Relaxed structures from a DFT study of interstitial Co in HfO2 (P21/c)

They can include metastable forms and reference structures, such as a clean host or a free molecule. Learned potentials proposed many of the starting structures, and made any amorphous part.

A periodic cell (CoHf48O96, charge +3, net moment 2 μB), relaxed in r2SCAN:
145
Lattice="-4.2421 10.3633 -5.2226 4.2421 10.3633 5.2226 11.0983 -5.1817 -5.2226" pbc="T T T"
Hf 7.755 7.566 -8.921
O 6.169 6.442 -7.956
O 6.677 3.943 -7.742
O 6.664 9.115 -7.734
O 8.48 1.724 -7.014
O 3.364 6.915 -7.007
O 8.484 6.923 -7.02
Hf 5.121 2.828 -6.761
Hf -0.017 7.979 -6.729
Hf 5.091 7.998 -6.739
Hf 7.298 0.219 -6.295
Hf 2.198 5.392 -6.299
Hf 7.321 5.403 -6.311
Hf 2.186 10.576 -6.293
Hf 7.31 10.579 -6.314
O 3.935 4.324 -6.053
O 9.004 -0.927 -6.028
O 9.059 4.338 -6.033
O -1.205 9.494 -6.041
O 3.921 9.516 -6.039
O 9.041 9.52 -6.046
O 10.837 -3.839 -5.351
O 10.844 1.325 -5.324
O 5.736 1.355 -5.332
O 0.615 6.506 -5.314
O 5.75 6.522 -5.339
O 10.913 6.524 -5.3
O 0.603 11.691 -5.323
O 5.745 11.717 -5.341
O 10.863 11.685 -5.327
O 6.252 3.854 -5.121
O 1.105 9.024 -5.105
O 6.241 9.04 -5.13
O 8.049 0.861 -4.411
O 2.934 6.029 -4.404
O 8.06 6.051 -4.403
O -2.204 11.207 -4.411
O 2.92 11.222 -4.391
O 8.043 11.232 -4.414
Hf 4.669 4.969 -4.15
Hf 9.755 -0.236 -4.134
Hf 9.76 4.974 -4.129
Hf -0.466 10.143 -4.133
Hf 4.657 10.154 -4.145
Hf 9.747 10.165 -4.137
Hf 4.595 15.313 -4.06
Hf 9.782 15.38 -4.128
Hf 11.93 2.336 -3.708
Hf 6.868 2.378 -3.706
Hf 1.764 7.548 -3.704
Hf 6.873 7.566 -3.715
Hf 11.918 7.652 -3.712
Hf 1.735 12.718 -3.683
Hf 6.879 12.748 -3.699
Hf 11.992 12.734 -3.69
O 8.614 13.841 -3.494
O 8.588 -1.731 -3.412
O 3.5 3.443 -3.432
O 8.624 3.44 -3.427
O -1.629 8.623 -3.424
O 3.491 8.631 -3.437
O 8.606 8.637 -3.431
O -1.624 13.822 -3.429
O 3.461 13.782 -3.399
O 5.298 1.257 -2.717
O 10.418 1.262 -2.725
O 0.191 6.431 -2.71
O 5.308 6.436 -2.738
O 10.394 6.462 -2.665
O 0.178 11.603 -2.702
O 5.313 11.627 -2.734
O 10.415 11.616 -2.721
O 5.287 16.789 -2.684
O 5.79 -1.254 -2.483
O 0.679 3.92 -2.496
O 5.799 3.925 -2.504
O 10.945 3.967 -2.483
O 0.686 9.104 -2.488
O 5.81 9.12 -2.537
O 10.926 9.091 -2.502
O 0.682 14.293 -2.5
O 5.784 14.282 -2.487
O 2.473 1.742 -1.794
O 7.597 1.739 -1.789
O 12.747 1.758 -1.81
O 12.76 6.762 -1.829
O 2.51 6.913 -1.809
O 7.584 6.939 -1.776
O 7.636 12.126 -1.822
O 2.492 17.272 -1.79
O 2.483 12.069 -1.727
Hf 4.25 7.955 -1.573
Hf -0.832 2.847 -1.513
Hf 4.229 2.804 -1.515
Hf 9.296 2.788 -1.523
Hf -0.9 7.979 -1.522
Hf 9.294 8.015 -1.52
Hf -0.895 13.175 -1.531
Hf 4.219 13.161 -1.522
Hf 6.502 10.596 -1.161
Hf 1.337 0.208 -1.092
Hf 1.342 5.418 -1.087
Hf 6.438 5.386 -1.096
Hf 1.316 10.529 -1.093
Hf 1.35 15.744 -1.084
O 13.24 4.389 -0.951
Hf 11.276 5.411 -0.928
O 3.048 4.322 -0.81
O 8.189 4.346 -0.811
O 3.086 9.483 -0.788
O 8.207 9.566 -0.846
O 3.055 14.677 -0.807
O 4.868 6.508 -0.117
O 4.905 11.681 -0.145
O 9.865 6.567 -0.034
O 5.475 8.979 0.036
O 5.361 3.827 0.11
O 0.254 3.857 0.103
O 10.435 3.864 0.147
O 0.261 9.022 0.13
O 10.472 9.038 0.118
O 0.234 14.224 0.106
O 5.352 14.192 0.12
O 0.184 19.385 0.079
O 7.133 5.98 0.848
O 2.094 6.109 0.807
O 12.254 6.062 0.789
O 7.151 11.2 0.812
O 2.056 16.389 0.825
Hf 4.063 10.134 0.93
O 2.1 11.156 0.953
Hf 3.799 4.963 1.074
Hf 8.902 10.16 1.098
Hf 3.787 15.33 1.093
Hf 6.045 7.53 1.521
Hf 6.044 12.758 1.525
Hf 11.09 7.591 1.575
O 7.756 8.607 1.777
O 2.58 8.783 1.83
O 2.592 13.788 1.812
O 4.414 6.454 2.503
O 4.394 11.579 2.484
Co 2.121 10.364 2.612
O 4.946 9.084 2.667
Hf 3.422 7.893 3.713

A periodic cell (CoHf48O96, charge +2, net moment 1 μB), relaxed in r2SCAN:
145
Lattice="-4.2421 10.3633 -5.2226 4.2421 10.3633 5.2226 11.0983 -5.1817 -5.2226" pbc="T T T"
Hf 7.752 7.557 -8.925
O 6.18 6.44 -7.947
O 6.677 3.922 -7.721
O 6.683 9.107 -7.737
O 8.478 1.724 -7.023
O 3.377 6.947 -7.012
O 8.488 6.904 -7.016
Hf 5.11 7.999 -6.751
Hf 5.102 2.807 -6.741
Hf -0.012 7.989 -6.748
Hf 7.304 0.22 -6.293
Hf 2.238 5.431 -6.314
Hf 7.301 5.395 -6.31
Hf 2.193 10.582 -6.292
Hf 7.314 10.572 -6.333
O 9.038 -0.869 -6.084
O 3.943 4.338 -6.053
O 9.032 4.314 -6.035
O -1.188 9.502 -6.039
O 3.926 9.514 -6.031
O 9.056 9.507 -6.042
O 5.756 11.693 -5.351
O 10.847 -3.845 -5.345
O 5.725 1.336 -5.323
O 10.852 1.34 -5.339
O 0.615 6.506 -5.327
O 5.736 6.522 -5.337
O 10.827 6.499 -5.285
O 0.624 11.708 -5.314
O 10.853 11.697 -5.333
O 6.233 3.842 -5.107
O 1.117 9.024 -5.105
O 6.244 9.028 -5.121
O 8.043 0.85 -4.413
O 2.937 6.05 -4.409
O 8.026 6.026 -4.391
O -2.179 11.22 -4.409
O 2.931 11.233 -4.36
O 8.057 11.205 -4.418
Hf 9.776 -0.218 -4.152
Hf 4.665 10.144 -4.151
Hf 9.731 4.933 -4.13
Hf 4.668 4.969 -4.134
Hf -0.456 10.146 -4.138
Hf 9.758 10.148 -4.132
Hf 9.783 15.334 -4.131
Hf 6.859 2.365 -3.693
Hf 11.981 2.374 -3.696
Hf 1.779 7.567 -3.695
Hf 6.867 7.557 -3.703
Hf 6.933 12.74 -3.749
Hf 11.988 12.737 -3.696
Hf 1.762 12.769 -3.698
Hf 11.77 7.547 -3.56
O 8.613 -1.729 -3.439
O 8.592 3.417 -3.433
O 3.481 3.46 -3.428
O -1.625 8.625 -3.432
O 3.491 8.64 -3.422
O 8.613 8.612 -3.423
O -1.611 13.801 -3.422
O 3.521 13.823 -3.429
O 8.641 13.789 -3.449
O 5.336 11.638 -2.758
O 10.417 1.246 -2.735
O 5.286 1.257 -2.707
O 0.196 6.445 -2.721
O 5.292 6.442 -2.723
O 10.325 6.389 -2.661
O 0.233 11.614 -2.693
O 10.418 11.601 -2.717
O 5.304 16.812 -2.711
O 5.887 14.339 -2.561
O 5.795 -1.245 -2.487
O 0.638 3.932 -2.529
O 5.789 3.924 -2.497
O 10.907 3.915 -2.51
O 0.675 9.1 -2.5
O 5.794 9.126 -2.504
O 10.875 9.09 -2.464
O 0.693 14.291 -2.483
O 2.482 1.744 -1.799
O 7.598 1.729 -1.783
O 12.727 1.736 -1.799
O 2.496 6.921 -1.79
O 7.57 6.938 -1.773
O 12.69 6.904 -1.792
O 7.598 12.115 -1.799
O 2.517 17.23 -1.801
O 2.538 12.142 -1.707
Hf 4.441 13.18 -1.661
Hf -0.891 2.777 -1.523
Hf 4.217 2.807 -1.52
Hf 9.329 2.795 -1.529
Hf -0.908 7.979 -1.527
Hf 4.223 7.99 -1.525
Hf 9.279 7.987 -1.472
Hf -0.9 13.159 -1.516
Hf 1.334 0.214 -1.089
Hf 1.327 5.399 -1.084
Hf 6.429 5.393 -1.091
Hf 11.539 5.366 -1.058
Hf 1.277 10.519 -1.089
Hf 6.454 10.579 -1.089
Hf 1.285 15.792 -1.093
O 3.05 4.325 -0.812
O 8.173 4.337 -0.833
O 13.277 4.326 -0.811
O 3.037 9.518 -0.805
O 8.155 9.522 -0.804
O 3.026 14.587 -0.795
O 4.863 6.519 -0.105
O 9.976 6.525 -0.089
O 4.853 11.721 -0.13
Co 2.556 12.954 0
O 0.247 3.838 0.092
O 5.364 3.846 0.124
O 10.477 3.839 0.09
O 0.256 9.039 0.106
O 5.359 9.03 0.111
O 10.456 9.034 0.129
O 0.26 14.188 0.131
O 5.385 14.228 0.063
O 0.25 19.39 0.106
O 2.059 6.043 0.818
O 7.176 6.037 0.812
O 12.28 6.027 0.834
O 7.155 11.22 0.821
O 2.087 11.322 0.796
O 2.076 16.391 0.805
Hf 3.779 4.969 1.09
Hf 8.914 4.998 1.059
Hf 3.828 10.117 1.094
Hf 8.897 10.156 1.112
Hf 3.836 15.39 1.09
Hf 6.011 7.543 1.522
Hf 11.124 7.569 1.53
Hf 6.013 12.75 1.517
O 2.575 13.767 1.708
O 7.726 8.628 1.8
O 2.596 8.679 1.802
O 4.424 6.444 2.507
O 4.42 11.618 2.484
O 4.931 9.102 2.717
Hf 3.344 8.003 3.701

A periodic cell (CoHf48O96, charge +1, net moment 2 μB), relaxed in r2SCAN:
145
Lattice="-4.2421 10.3633 -5.2226 4.2421 10.3633 5.2226 11.0983 -5.1817 -5.2226" pbc="T T T"
Hf 7.733 7.544 -8.919
O 6.167 6.428 -7.935
O 6.67 3.921 -7.72
O 6.667 9.103 -7.72
O 8.486 1.731 -7.023
O 3.37 6.915 -7.017
O 8.483 6.901 -7.019
Hf 5.093 2.807 -6.745
Hf -0.016 7.992 -6.743
Hf 5.093 7.988 -6.744
Hf 7.318 0.22 -6.314
Hf 2.204 5.4 -6.308
Hf 7.314 5.388 -6.319
Hf 2.2 10.582 -6.315
Hf 7.315 10.572 -6.308
O 9.07 4.317 -6.073
O 9.036 -0.864 -6.041
O 3.936 4.329 -6.032
O -1.184 9.52 -6.049
O 3.928 9.509 -6.041
O 9.035 9.497 -6.033
O 10.887 6.509 -5.365
O 10.841 -3.85 -5.329
O 5.738 1.335 -5.33
O 10.845 1.325 -5.339
O 0.63 6.518 -5.335
O 5.757 6.515 -5.311
O 0.631 11.708 -5.341
O 5.74 11.698 -5.337
O 10.845 11.696 -5.319
O 6.249 3.85 -5.099
O 1.125 9.031 -5.125
O 6.229 9.029 -5.108
O 8.051 0.86 -4.412
O 2.94 6.043 -4.402
O 8.11 6.07 -4.436
O -2.186 11.219 -4.404
O 2.934 11.23 -4.411
O 8.041 11.217 -4.403
Hf 9.935 4.96 -4.271
Hf 9.778 -0.223 -4.14
Hf 4.661 4.971 -4.125
Hf -0.453 10.148 -4.146
Hf 9.769 10.145 -4.129
Hf 4.654 10.155 -4.136
Hf 9.765 15.326 -4.136
Hf 6.86 2.347 -3.713
Hf 12.002 2.36 -3.699
Hf 1.765 7.561 -3.708
Hf 6.85 7.586 -3.691
Hf 12.005 7.565 -3.696
Hf 1.765 12.739 -3.695
Hf 6.876 12.738 -3.7
Hf 11.985 12.734 -3.701
O 8.626 3.45 -3.466
O -1.615 8.615 -3.453
O 8.604 -1.736 -3.427
O 3.498 3.447 -3.426
O 3.488 8.639 -3.43
O 8.588 8.63 -3.409
O -1.64 13.801 -3.418
O 3.486 13.826 -3.425
O 8.599 13.811 -3.427
O 5.302 1.258 -2.725
O 10.412 1.252 -2.719
O 0.194 6.434 -2.733
O 5.27 6.449 -2.682
O 10.393 6.424 -2.737
O 0.198 11.622 -2.736
O 5.302 11.624 -2.724
O 10.412 11.614 -2.715
O 5.299 16.805 -2.724
Co 8.106 5.182 -2.611
O 5.799 -1.251 -2.506
O 0.683 3.927 -2.501
O 5.818 3.939 -2.485
O 10.941 3.914 -2.54
O 0.692 9.114 -2.531
O 5.799 9.111 -2.503
O 10.91 9.105 -2.497
O 0.673 14.287 -2.486
O 5.802 14.299 -2.51
O 2.489 1.741 -1.79
O 7.624 1.733 -1.812
O 12.723 1.725 -1.791
O 2.48 6.934 -1.782
O 7.585 6.914 -1.755
O 12.713 6.917 -1.796
O 2.511 12.108 -1.804
O 7.608 12.099 -1.794
O 2.486 17.293 -1.768
Hf -0.872 7.963 -1.561
Hf -0.888 2.804 -1.521
Hf 4.206 2.799 -1.526
Hf 9.362 2.777 -1.53
Hf 4.21 8.003 -1.522
Hf 9.351 8.016 -1.509
Hf -0.894 13.169 -1.527
Hf 4.237 13.182 -1.526
Hf 1.322 0.216 -1.081
Hf 1.327 5.393 -1.092
Hf 11.551 5.392 -1.096
Hf 1.365 10.582 -1.133
Hf 6.433 10.586 -1.082
Hf 1.324 15.761 -1.076
Hf 6.277 5.403 -0.951
O 3.065 4.339 -0.815
O 8.101 4.293 -0.785
O 13.272 4.321 -0.819
O 3.08 9.538 -0.833
O 8.16 9.503 -0.81
O 3.057 14.689 -0.818
O 9.962 6.513 -0.122
O 4.79 6.558 -0.051
O 4.865 11.709 -0.107
O 0.248 3.836 0.108
O 10.454 3.848 0.089
O 5.325 3.855 0.143
O 0.323 8.987 0.051
O 5.366 9.038 0.117
O 10.473 9.028 0.109
O 0.239 14.2 0.12
O 5.371 14.214 0.107
O 0.241 19.391 0.113
O 2.033 6.007 0.834
O 12.276 6.035 0.811
O 2.048 11.206 0.816
O 7.175 11.227 0.82
O 2.055 16.388 0.828
O 7.142 6.046 0.852
Hf 3.748 4.963 1.134
Hf 8.897 4.975 1.097
Hf 8.894 10.143 1.092
Hf 3.786 10.152 1.093
Hf 3.791 15.329 1.082
Hf 11.119 7.556 1.523
Hf 6.001 12.741 1.522
Hf 5.985 7.582 1.562
O 2.633 8.611 1.783
O 7.725 8.633 1.802
O 2.624 13.804 1.791
O 4.42 6.431 2.532
O 4.43 11.618 2.502
O 4.919 9.111 2.733
Hf 3.348 7.984 3.709
